Relaxed structures: Fd-3m MgRh2O4(110) on F-43m AlSb(110)

1 cell of MgRh2O4(110) on 2 of AlSb(110), with [1-10] along [001]; the film is strained by +2.3% and +2.3% in the plane and −2.0% along its normal. The learned potential PET-MAD placed the film on the substrate, for up to three pairs of terminations. DFT then relaxed up to 6 Å on each side of the interface, with the rest of the substrate held and the rest of the film rigid, and the same atoms of each slab alone.

The interface (22 Al, 16 Mg, 64 O, 32 Rh and 22 Sb atoms), relaxed in r2SCAN+rVV10:
156
Lattice="0 6.1652 0 -8.7189 0 0 0 0 60.48" pbc="T T F"
Sb -6.543 1.735 7.082
Sb -2.184 1.735 7.082
Al -4.366 0.486 7.892
Al -0.007 0.486 7.892
Al -6.537 3.056 9.409
Al -2.177 3.056 9.409
Sb -8.717 4.606 9.548
Sb -4.357 4.606 9.548
Al -4.36 0.02 11.708
Al -0.001 0.02 11.708
Sb -6.538 1.57 11.662
Sb -2.178 1.57 11.662
Al -6.539 3.083 13.865
Al -2.18 3.083 13.865
Sb -4.359 4.624 13.865
Sb 0 4.624 13.865
Al -4.359 0 16.044
Al 0 0 16.044
Sb -6.539 1.541 16.044
Sb -2.18 1.541 16.044
Al -6.539 3.083 18.224
Al -2.18 3.083 18.224
Sb -4.359 4.624 18.224
Sb 0 4.624 18.224
Al -4.359 0 20.404
Al 0 0 20.404
Sb -6.539 1.541 20.404
Sb -2.18 1.541 20.404
Al -6.539 3.083 22.584
Al -2.18 3.083 22.584
Sb -4.359 4.624 22.584
Sb 0 4.624 22.584
Sb -2.126 1.438 24.625
Al -4.374 0.03 24.811
Sb -6.586 1.531 24.759
Al -8.692 6.056 24.831
Al -2.03 3.193 26.553
Al -6.65 3.268 26.783
Sb -4.302 4.52 26.933
Sb -0.049 4.838 27.215
Sb -1.999 1.576 28.709
Sb -6.161 1.687 28.964
Al -4.127 0.05 29.516
Rh -4.318 3.967 29.537
O -6.256 4.643 29.884
O -2.395 3.16 30.019
Al -8.518 1.316 30.061
O -8.575 2.821 31.076
Mg -1.095 4.395 31.106
Rh -6.448 0.019 31.184
Rh -6.49 3.131 31.174
O -8.59 6.125 31.236
O -4.365 0.278 31.322
Mg -3.241 1.947 31.481
O -4.537 3.356 31.451
O -6.63 1.564 32.562
Rh -8.648 1.54 32.715
Rh -4.303 4.819 32.741
O -6.324 4.871 32.739
O -2.21 4.723 32.801
O -1.966 1.624 32.877
Mg -5.392 1.641 34.15
O -0.028 3.036 34.138
O -4.14 0.05 34.247
Rh -2.096 0.098 34.215
O -0.043 0.199 34.24
Rh -2.101 3.191 34.189
O -4.178 3.331 34.159
Mg -7.59 4.727 34.208
O -1.993 1.651 35.565
O -2.216 4.735 35.566
Rh -8.645 1.649 35.671
Rh -4.283 4.729 35.673
O -6.578 1.652 35.776
O -6.351 4.731 35.778
Rh -6.463 0.11 37.148
O -8.535 0.217 37.148
Mg -3.214 1.651 37.149
O -8.53 3.078 37.149
Rh -6.463 3.191 37.15
Mg -0.992 4.729 37.15
O -4.393 6.163 37.149
O -4.398 3.3 37.15
O -6.575 1.652 38.52
O -6.352 4.733 38.52
Rh -8.643 1.647 38.628
Rh -4.286 4.732 38.626
O -1.991 1.649 38.733
O -2.219 4.735 38.731
Rh -2.104 0.109 40.104
O -0.038 0.217 40.105
Mg -5.352 1.646 40.105
O -0.033 3.081 40.104
Rh -2.104 3.193 40.103
O -4.175 3.3 40.103
Mg -7.573 4.733 40.104
O -4.171 6.16 40.104
O -1.993 1.651 41.474
O -2.216 4.735 41.475
Rh -8.645 1.649 41.581
Rh -4.283 4.729 41.583
O -6.578 1.652 41.686
O -6.351 4.731 41.688
Rh -6.463 0.11 43.058
O -8.535 0.217 43.058
Mg -3.214 1.651 43.059
O -8.53 3.078 43.059
Rh -6.463 3.191 43.059
O -4.398 3.3 43.06
Mg -0.992 4.729 43.059
O -4.393 6.163 43.059
O -6.575 1.652 44.43
O -6.352 4.733 44.429
Rh -8.643 1.647 44.538
Rh -4.286 4.732 44.536
O -1.991 1.649 44.643
O -2.219 4.735 44.641
Rh -2.104 0.109 46.014
O -0.038 0.217 46.015
Mg -5.352 1.646 46.014
O -0.033 3.081 46.014
Rh -2.104 3.193 46.013
O -4.175 3.3 46.013
Mg -7.573 4.733 46.014
O -4.171 6.16 46.014
O -1.993 1.651 47.384
O -2.216 4.735 47.385
Rh -8.645 1.649 47.491
Rh -4.283 4.729 47.493
O -6.578 1.652 47.596
O -6.351 4.731 47.598
O -4.402 0.003 48.948
O -4.401 3.292 48.949
Mg -1.008 4.732 48.934
Rh -6.45 0.114 48.967
O -8.528 0.22 48.979
Mg -3.25 1.649 48.984
O -8.526 3.083 48.978
Rh -6.448 3.186 48.969
O -6.556 1.65 50.342
O -6.327 4.733 50.347
Rh -8.616 1.65 50.429
O -1.921 1.654 50.499
Rh -4.268 4.731 50.468
O -2.22 4.735 50.51
Mg -7.679 4.734 51.72
O -4.071 0.062 51.775
O -4.077 3.234 51.774
Rh -2.106 0.106 51.881
O -0.017 0.207 51.926
O -0.018 3.093 51.934
Rh -2.11 3.197 51.882
Mg -5.258 1.644 51.999
O -1.857 1.653 53.128
Rh -8.443 1.643 53.28
O -6.603 1.618 53.421

The strained slab of Fd-3m MgRh2O4(110) alone (16 Mg, 64 O and 32 Rh atoms), relaxed in r2SCAN+rVV10:
112
Lattice="0 6.1652 0 -8.7189 0 0 0 0 38.4" pbc="T T F"
Rh -4.351 3.823 7.376
O -6.13 4.627 7.631
O -2.515 3.381 7.719
Rh -6.511 2.958 8.628
Rh -6.451 0.016 8.798
O -8.428 2.95 8.835
Mg -1.042 4.437 8.769
Mg -3.23 1.787 8.864
O -8.502 6.083 8.93
O -4.413 0.198 9.03
O -4.626 3.257 9.183
O -6.633 1.545 10.059
Rh -8.657 1.515 10.173
Rh -4.312 4.816 10.338
O -1.969 1.602 10.368
O -2.239 4.709 10.382
O -6.258 5.066 10.384
Rh -2.092 0.083 11.739
O -0.057 0.186 11.749
Mg -5.372 1.605 11.663
O -0.033 3.022 11.675
Rh -2.1 3.158 11.718
Mg -7.632 4.713 11.722
O -4.126 0.033 11.802
O -4.17 3.269 11.752
O -1.987 1.627 13.088
O -2.21 4.71 13.089
Rh -8.639 1.625 13.194
Rh -4.278 4.705 13.196
O -6.573 1.628 13.299
O -6.345 4.707 13.301
Rh -6.458 0.086 14.671
O -8.529 0.193 14.671
Mg -3.208 1.626 14.672
O -8.525 3.053 14.672
Rh -6.458 3.167 14.673
O -4.392 3.276 14.674
Mg -0.987 4.705 14.673
O -4.387 6.139 14.672
O -6.57 1.628 16.044
O -6.346 4.709 16.043
Rh -4.28 4.708 16.149
Rh -8.637 1.622 16.151
O -1.986 1.624 16.256
O -2.213 4.71 16.254
Rh -2.099 0.084 17.628
O -0.033 0.193 17.628
Mg -5.346 1.622 17.628
O -0.028 3.057 17.627
Rh -2.098 3.168 17.626
O -4.17 3.275 17.626
Mg -7.568 4.709 17.627
O -4.165 6.136 17.627
O -1.987 1.627 18.998
O -2.21 4.71 18.999
Rh -8.639 1.625 19.104
Rh -4.278 4.705 19.106
O -6.573 1.628 19.209
O -6.345 4.707 19.211
Rh -6.458 0.086 20.581
O -8.529 0.193 20.581
Mg -3.208 1.626 20.582
O -8.525 3.053 20.582
Rh -6.458 3.167 20.583
O -4.392 3.276 20.583
Mg -0.987 4.705 20.583
O -4.387 6.139 20.582
O -6.57 1.628 21.953
O -6.346 4.709 21.953
Rh -8.637 1.622 22.061
Rh -4.28 4.708 22.059
O -1.986 1.624 22.166
O -2.213 4.71 22.164
Rh -2.099 0.084 23.538
O -0.033 0.193 23.538
Mg -5.346 1.622 23.538
O -0.028 3.057 23.537
Rh -2.098 3.168 23.536
O -4.17 3.275 23.536
Mg -7.568 4.709 23.537
O -4.165 6.136 23.537
O -1.987 1.627 24.908
O -2.21 4.71 24.909
Rh -8.639 1.625 25.014
Rh -4.278 4.705 25.016
O -6.573 1.628 25.119
O -6.345 4.707 25.121
Rh -6.445 0.09 26.491
O -8.523 0.195 26.502
Mg -3.244 1.625 26.507
O -8.521 3.058 26.501
Rh -6.443 3.162 26.492
O -4.395 3.268 26.472
Mg -1.003 4.708 26.457
O -4.397 6.144 26.471
O -6.55 1.626 27.865
O -6.322 4.709 27.87
Rh -8.611 1.626 27.952
O -1.915 1.63 28.022
Rh -4.262 4.707 27.991
O -2.215 4.71 28.033
Mg -7.673 4.71 29.243
O -4.066 0.038 29.298
O -4.072 3.21 29.297
Rh -2.1 0.082 29.404
O -0.012 0.182 29.449
Rh -2.105 3.173 29.406
Mg -5.252 1.619 29.522
O -0.013 3.068 29.457
O -1.851 1.629 30.651
Rh -8.438 1.619 30.804
O -6.597 1.594 30.944

The interface (22 Al, 16 Mg, 64 O, 32 Rh and 22 Sb atoms), relaxed in r2SCAN+rVV10:
156
Lattice="0 6.1652 0 -8.7189 0 0 0 0 60.48" pbc="T T F"
Sb -6.543 1.735 7.103
Sb -2.184 1.735 7.103
Al -4.366 0.486 7.913
Al -0.007 0.486 7.913
Al -6.537 3.056 9.431
Al -2.177 3.056 9.431
Sb -8.717 4.606 9.569
Sb -4.357 4.606 9.569
Al -4.36 0.02 11.729
Al -0.001 0.02 11.729
Sb -6.538 1.57 11.683
Sb -2.178 1.57 11.683
Al -6.539 3.083 13.886
Al -2.18 3.083 13.886
Sb -4.359 4.624 13.886
Sb 0 4.624 13.886
Al -4.359 0 16.066
Al 0 0 16.066
Sb -6.539 1.541 16.066
Sb -2.18 1.541 16.066
Al -6.539 3.083 18.245
Al -2.18 3.083 18.245
Sb -4.359 4.624 18.245
Sb 0 4.624 18.245
Al -4.359 0 20.425
Al 0 0 20.425
Sb -6.539 1.541 20.425
Sb -2.18 1.541 20.425
Al -6.539 3.083 22.605
Al -2.18 3.083 22.605
Sb -4.359 4.624 22.605
Sb 0 4.624 22.605
Sb -6.526 1.47 24.685
Sb -2.204 1.546 24.762
Al -4.329 6.136 24.792
Al -0.041 6.164 24.851
Al -6.492 3.286 26.593
Al -2.242 3.049 26.949
Sb -0.071 4.599 27.103
Sb -4.323 4.755 27.082
Sb -7.565 1.895 28.556
Sb -2.485 1.544 29.151
Al -4.684 0.001 29.587
Al -0.419 0.057 29.559
O -5.965 1.343 29.831
Rh -8.388 3.984 29.781
O -5.906 4.856 29.829
Mg -5.153 3.117 30.078
Rh -1.829 2.949 31.218
O -8.523 5.955 31.188
O -8.59 2.887 31.375
Rh -6.407 6.113 31.385
O -3.933 3.077 31.52
O -4.373 6.146 31.452
Rh -4.184 1.53 32.837
O -2.158 1.628 32.833
Rh -4.144 4.603 32.839
O -6.261 4.696 32.827
Mg -0.95 6.137 32.821
O -6.283 1.406 32.867
Mg -7.434 3.047 32.907
O -2.103 4.53 32.905
O -4.06 3.063 34.188
O -4.32 6.15 34.196
Rh -1.999 3.047 34.295
Rh -6.369 6.122 34.318
O -8.67 3.032 34.444
O -8.43 6.119 34.417
O -6.48 1.382 35.785
Rh -8.546 1.491 35.785
O -1.893 1.605 35.784
Mg -5.296 3.032 35.784
O -1.898 4.466 35.783
Rh -8.546 4.572 35.783
O -6.475 4.684 35.784
Mg -3.074 6.119 35.785
O -8.657 3.03 37.155
O -8.434 6.114 37.155
Rh -2.006 3.036 37.263
Rh -6.368 6.116 37.261
O -4.073 3.034 37.368
O -4.301 6.113 37.366
O -6.257 1.383 38.738
Rh -4.186 1.49 38.738
O -2.115 1.602 38.739
Mg -7.434 3.036 38.739
O -2.121 4.465 38.74
Rh -4.186 4.574 38.739
O -6.253 4.688 38.739
Mg -0.937 6.114 38.739
O -4.075 3.032 40.109
O -4.298 6.113 40.11
Rh -2.008 3.033 40.216
Rh -6.365 6.118 40.218
O -8.66 3.03 40.321
O -8.433 6.117 40.323
O -6.48 1.382 41.695
Rh -8.546 1.491 41.694
O -1.893 1.605 41.694
Mg -5.296 3.032 41.694
O -1.898 4.466 41.693
Rh -8.546 4.572 41.693
O -6.475 4.684 41.694
Mg -3.074 6.119 41.694
O -8.657 3.03 43.065
O -8.434 6.114 43.064
Rh -2.006 3.036 43.173
Rh -6.368 6.116 43.171
O -4.073 3.034 43.278
O -4.301 6.113 43.276
O -6.257 1.383 44.648
Rh -4.186 1.49 44.647
O -2.115 1.602 44.649
Mg -7.434 3.036 44.649
O -2.121 4.465 44.65
Rh -4.186 4.574 44.649
O -6.253 4.688 44.649
Mg -0.937 6.114 44.649
O -4.075 3.032 46.019
O -4.298 6.113 46.02
Rh -2.008 3.033 46.126
Rh -6.365 6.118 46.128
O -8.66 3.03 46.231
O -8.433 6.117 46.233
O -6.48 1.382 47.605
Rh -8.546 1.491 47.604
O -1.893 1.605 47.604
Mg -5.296 3.032 47.603
O -1.898 4.466 47.603
Rh -8.546 4.572 47.602
O -6.475 4.684 47.604
Mg -3.074 6.119 47.604
O -8.435 6.109 48.95
O -8.651 3.033 48.972
Rh -2.001 3.034 49.094
Rh -6.368 6.1 49.078
O -4.056 3.036 49.168
O -4.321 6.112 49.151
O -6.261 1.347 50.548
Rh -4.202 1.5 50.54
O -2.148 1.582 50.541
O -2.146 4.48 50.549
O -6.233 4.589 50.472
Rh -4.204 4.561 50.544
Mg -0.997 6.095 50.459
Mg -7.441 3.008 50.601
O -4.017 3.036 51.827
O -8.406 5.965 51.949
O -4.411 6.133 51.895
Rh -6.512 6.154 51.978
O -0.004 2.86 52.084
Rh -2.013 3.081 52.088
Rh -8.634 1.243 53.087
Mg -2.902 6.128 53.117
O -2.07 4.468 53.339
O -1.883 1.575 53.391

The strained slab of Fd-3m MgRh2O4(110) alone (16 Mg, 64 O and 32 Rh atoms), relaxed in r2SCAN+rVV10:
112
Lattice="0 6.1652 0 -8.7189 0 0 0 0 38.4" pbc="T T F"
O -6.311 4.575 7.509
O -6.603 1.675 7.671
Mg -5.188 2.981 7.659
Rh -7.751 3.384 8.074
O -8.322 5.243 8.814
Rh -6.441 6.085 8.799
O -3.89 3.055 9.028
O -4.402 0.024 9.066
Rh -1.751 2.907 9.087
O -0.053 2.172 9.178
Mg -0.766 6.108 10.182
O -2.096 4.449 10.35
O -6.258 1.341 10.39
Rh -4.205 1.489 10.377
Rh -4.147 4.614 10.352
O -6.168 4.701 10.36
O -2.192 1.499 10.471
Mg -7.351 2.996 10.538
O -4.325 6.127 11.742
O -4.056 3.065 11.752
Rh -6.37 6.102 11.842
Rh -2.019 3.028 11.87
O -8.438 6.112 11.95
O -8.672 3.035 11.997
O -6.484 1.378 13.329
Rh -8.55 1.487 13.328
O -1.898 1.6 13.328
Mg -5.3 3.027 13.327
O -1.902 4.461 13.327
Rh -8.55 4.568 13.326
O -6.479 4.68 13.328
Mg -3.079 6.114 13.328
O -8.662 3.026 14.699
O -8.438 6.11 14.698
Rh -2.01 3.031 14.807
Rh -6.372 6.111 14.805
O -4.077 3.03 14.912
O -4.305 6.108 14.91
O -6.262 1.379 16.282
Rh -4.19 1.485 16.281
O -2.12 1.597 16.282
Mg -7.438 3.032 16.283
O -2.125 4.461 16.284
Rh -4.191 4.569 16.283
O -6.257 4.683 16.283
Mg -0.941 6.11 16.282
O -4.079 3.027 17.653
O -4.302 6.108 17.654
Rh -2.013 3.029 17.76
Rh -6.37 6.114 17.762
O -8.665 3.026 17.865
O -8.437 6.112 17.866
O -6.484 1.378 19.239
Rh -8.55 1.487 19.238
O -1.898 1.6 19.238
Mg -5.3 3.027 19.237
O -1.902 4.461 19.236
Rh -8.55 4.568 19.236
O -6.479 4.68 19.237
Mg -3.079 6.114 19.238
O -8.662 3.026 20.609
O -8.438 6.11 20.608
Rh -2.01 3.031 20.717
Rh -6.372 6.111 20.715
O -4.077 3.03 20.822
O -4.305 6.108 20.82
O -6.262 1.379 22.191
Rh -4.19 1.485 22.191
O -2.12 1.597 22.192
Mg -7.438 3.032 22.193
O -2.125 4.461 22.194
Rh -4.191 4.569 22.193
O -6.257 4.683 22.192
Mg -0.941 6.11 22.192
O -4.079 3.027 23.563
O -4.302 6.108 23.564
Rh -2.013 3.029 23.669
Rh -6.37 6.114 23.672
O -8.665 3.026 23.774
O -8.437 6.112 23.776
O -6.484 1.378 25.149
Rh -8.55 1.487 25.148
O -1.898 1.6 25.148
Mg -5.3 3.027 25.147
O -1.902 4.461 25.146
Rh -8.55 4.568 25.146
O -6.479 4.68 25.147
Mg -3.079 6.114 25.148
O -8.655 3.029 26.516
O -8.44 6.104 26.493
Rh -2.006 3.029 26.637
Rh -6.372 6.095 26.622
O -4.06 3.031 26.712
O -4.325 6.108 26.695
O -6.237 4.584 28.015
Mg -1.002 6.09 28.003
O -6.265 1.343 28.092
Rh -4.207 1.496 28.084
O -2.152 1.577 28.085
Mg -7.445 3.004 28.145
O -2.15 4.476 28.093
Rh -4.208 4.556 28.087
O -4.021 3.032 29.371
O -4.415 6.129 29.438
O -8.41 5.961 29.492
Rh -6.516 6.15 29.521
O -0.008 2.855 29.628
Rh -2.017 3.076 29.631
Rh -8.638 1.238 30.631
Mg -2.906 6.124 30.661
O -1.888 1.57 30.934
O -2.074 4.464 30.883

The interface (22 Al, 16 Mg, 64 O, 32 Rh and 22 Sb atoms), relaxed in r2SCAN+rVV10:
156
Lattice="0 6.1652 0 -8.7189 0 0 0 0 60.48" pbc="T T F"
Sb -6.543 1.735 6.933
Sb -2.184 1.735 6.933
Al -4.366 0.486 7.744
Al -0.007 0.486 7.744
Al -6.537 3.056 9.261
Al -2.177 3.056 9.261
Sb -8.717 4.606 9.4
Sb -4.357 4.606 9.4
Sb -6.538 1.57 11.514
Sb -2.178 1.57 11.514
Al -4.36 0.02 11.559
Al -0.001 0.02 11.559
Al -6.539 3.083 13.716
Al -2.18 3.083 13.716
Sb -4.359 4.624 13.716
Sb 0 4.624 13.716
Al -4.359 0 15.896
Al 0 0 15.896
Sb -6.539 1.541 15.896
Sb -2.18 1.541 15.896
Al -6.539 3.083 18.076
Al -2.18 3.083 18.076
Sb -4.359 4.624 18.076
Sb 0 4.624 18.076
Al -4.359 0 20.256
Al 0 0 20.256
Sb -6.539 1.541 20.256
Sb -2.18 1.541 20.256
Al -6.539 3.083 22.435
Al -2.18 3.083 22.435
Sb -4.359 4.624 22.435
Sb 0 4.624 22.435
Al -4.32 0.101 24.519
Sb -6.604 1.452 24.524
Sb -2.171 1.63 24.705
Al -0.094 6.117 24.653
Al -6.525 3.133 26.536
Sb -4.346 4.666 26.602
Sb -0.03 4.582 26.87
Al -2.261 3.024 27.064
Sb -5.841 1.919 28.782
Al -5.284 5.396 28.965
Sb -3.015 1.138 29.101
Al -8.537 5.307 29.455
O -0.877 0.655 29.975
O -0.955 4.007 30.031
Rh -6.535 3.883 30.225
O -3.05 2.154 31.022
O -7.727 5.448 31.228
Rh -0.966 2.352 31.29
Mg -4.185 3.825 31.413
Mg -6.624 0.888 31.457
O -7.712 2.494 31.532
Rh -1.128 5.413 31.475
O -3.102 5.434 31.589
Rh -3.255 0.883 32.738
O -1.206 0.89 32.72
O -0.984 3.829 32.735
Rh -7.646 3.991 32.837
O -5.313 0.962 32.906
O -5.566 4.049 32.936
O -3.389 2.411 34.224
Mg -8.702 0.983 34.285
Rh -5.442 2.516 34.278
O -7.508 2.63 34.313
Mg -2.232 4.049 34.283
O -7.515 5.511 34.269
Rh -5.447 5.604 34.28
O -3.386 5.741 34.301
O -5.339 0.994 35.644
O -5.562 4.078 35.645
Rh -3.272 0.992 35.75
Rh -7.63 4.072 35.752
O -1.205 0.995 35.855
O -0.978 4.074 35.857
Mg -6.56 0.994 37.228
O -3.157 2.421 37.228
Rh -1.091 2.534 37.229
O -7.744 2.643 37.229
Mg -4.338 4.072 37.229
O -7.739 5.506 37.228
Rh -1.091 5.618 37.227
O -3.162 5.725 37.227
O -1.202 0.995 38.599
O -0.979 4.076 38.599
Rh -3.27 0.99 38.707
Rh -7.632 4.075 38.705
O -5.337 0.991 38.812
O -5.565 4.078 38.81
Mg -8.698 0.989 40.184
O -3.379 2.424 40.183
Rh -5.45 2.536 40.182
O -7.521 2.642 40.182
Mg -2.201 4.076 40.183
O -7.517 5.503 40.183
Rh -5.45 5.617 40.184
O -3.385 5.726 40.184
O -5.339 0.994 41.553
O -5.562 4.078 41.554
Rh -3.272 0.992 41.66
Rh -7.63 4.072 41.662
O -1.205 0.995 41.765
O -0.978 4.074 41.767
Mg -6.56 0.994 43.138
O -3.157 2.421 43.138
Rh -1.091 2.534 43.138
O -7.744 2.643 43.139
Mg -4.338 4.072 43.139
O -7.739 5.506 43.138
Rh -1.091 5.618 43.137
O -3.162 5.725 43.137
O -1.202 0.995 44.509
O -0.979 4.076 44.508
Rh -3.27 0.99 44.617
Rh -7.632 4.075 44.615
O -5.337 0.991 44.722
O -5.565 4.078 44.72
Mg -8.698 0.989 46.093
O -3.379 2.424 46.093
Rh -5.45 2.536 46.092
O -7.521 2.642 46.092
Mg -2.201 4.076 46.093
O -7.517 5.503 46.093
Rh -5.45 5.617 46.093
O -3.385 5.726 46.094
O -5.339 0.994 47.463
O -5.562 4.078 47.464
Rh -3.272 0.992 47.57
Rh -7.63 4.072 47.572
O -1.205 0.995 47.675
O -0.978 4.074 47.677
Mg -6.515 0.992 49.02
Rh -1.092 2.534 49.043
O -7.75 2.608 49.042
Mg -4.366 4.075 49.009
O -7.753 5.54 49.036
Rh -1.094 5.619 49.041
O -3.169 2.43 49.069
O -3.17 5.722 49.071
O -1.212 0.995 50.42
O -0.968 4.078 50.429
Rh -7.602 4.078 50.529
O -5.339 0.999 50.628
Rh -3.274 0.995 50.55
O -5.54 4.08 50.611
Mg -8.3 1 51.496
Mg -2.457 4.083 51.689
O -7.426 2.629 51.872
O -7.425 5.535 51.865
Rh -5.453 2.57 52.033
Rh -5.453 5.59 52.033
O -3.325 2.385 52.053
O -3.326 5.778 52.059
O -5.303 4.081 53.209
O -5.336 1.001 53.322
Rh -3.431 0.995 53.568

The strained slab of Fd-3m MgRh2O4(110) alone (16 Mg, 64 O and 32 Rh atoms), relaxed in r2SCAN+rVV10:
112
Lattice="0 6.1652 0 -8.7189 0 0 0 0 38.4" pbc="T T F"
Rh -7.872 4.075 7.239
O -1.029 4.077 7.556
O -0.936 0.994 7.665
Rh -1.12 2.513 8.828
Rh -1.12 5.641 8.828
O -7.718 2.675 8.855
O -7.719 5.481 8.859
O -3.091 2.449 8.996
O -3.091 5.706 8.994
Mg -6.825 0.995 9.173
Mg -4.019 4.078 9.306
O -1.19 0.994 10.241
O -0.993 4.077 10.244
Rh -3.258 0.994 10.323
Rh -7.657 4.076 10.321
O -5.333 0.993 10.445
O -5.593 4.076 10.454
Mg -0.016 0.991 11.842
Rh -5.468 2.535 11.822
O -3.409 2.452 11.827
O -7.538 2.63 11.811
Mg -2.184 4.075 11.831
O -7.539 5.517 11.814
Rh -5.469 5.617 11.822
O -3.409 5.698 11.824
O -5.356 0.993 13.182
O -5.58 4.077 13.183
Rh -3.29 0.992 13.289
Rh -7.647 4.072 13.291
O -1.223 0.995 13.394
O -0.996 4.073 13.396
Mg -6.578 0.993 14.767
O -3.175 2.42 14.767
Rh -1.109 2.534 14.767
O -7.762 2.642 14.768
Mg -4.356 4.071 14.767
O -7.756 5.506 14.767
Rh -1.108 5.617 14.765
O -3.18 5.724 14.766
O -1.22 0.995 16.138
O -0.997 4.076 16.137
Rh -3.288 0.989 16.246
Rh -7.649 4.074 16.244
O -5.583 4.077 16.349
O -5.355 0.991 16.351
Mg -8.716 0.989 17.722
O -3.397 2.423 17.722
Rh -5.468 2.535 17.721
O -7.539 2.642 17.721
Mg -2.218 4.075 17.721
O -7.535 5.503 17.722
Rh -5.468 5.616 17.722
O -3.402 5.725 17.723
O -5.356 0.993 19.092
O -5.58 4.077 19.093
Rh -3.29 0.992 19.199
Rh -7.647 4.072 19.201
O -1.223 0.995 19.304
O -0.996 4.073 19.306
Mg -6.578 0.993 20.676
O -3.175 2.42 20.677
Rh -1.109 2.534 20.677
O -7.762 2.642 20.678
Mg -4.356 4.071 20.677
O -7.756 5.506 20.677
Rh -1.108 5.617 20.675
O -3.18 5.724 20.676
O -1.22 0.995 22.048
O -0.997 4.076 22.047
Rh -3.288 0.989 22.156
Rh -7.649 4.074 22.154
O -5.355 0.991 22.261
O -5.583 4.077 22.259
Mg -8.716 0.989 23.632
O -3.397 2.423 23.631
Rh -5.468 2.535 23.63
O -7.539 2.642 23.631
Mg -2.218 4.075 23.631
O -7.535 5.503 23.632
Rh -5.468 5.616 23.632
O -3.402 5.725 23.633
O -5.356 0.993 25.002
O -5.58 4.077 25.003
Rh -3.29 0.992 25.109
Rh -7.647 4.072 25.111
O -1.223 0.995 25.214
O -0.996 4.073 25.215
Mg -4.384 4.075 26.548
Mg -6.532 0.991 26.559
O -3.187 2.429 26.607
Rh -1.11 2.533 26.581
O -7.768 2.607 26.581
O -7.77 5.539 26.575
Rh -1.112 5.618 26.58
O -3.188 5.722 26.61
O -1.229 0.995 27.959
O -0.986 4.077 27.968
Rh -3.291 0.994 28.089
Rh -7.619 4.077 28.068
O -5.557 4.08 28.15
O -5.357 0.998 28.166
Mg -8.318 1 29.035
Mg -2.475 4.082 29.228
O -7.444 2.628 29.411
O -7.443 5.534 29.404
O -3.343 2.384 29.592
Rh -5.471 2.569 29.572
Rh -5.471 5.589 29.572
O -3.344 5.777 29.598
O -5.32 4.08 30.748
O -5.354 1 30.861
Rh -3.449 0.994 31.106
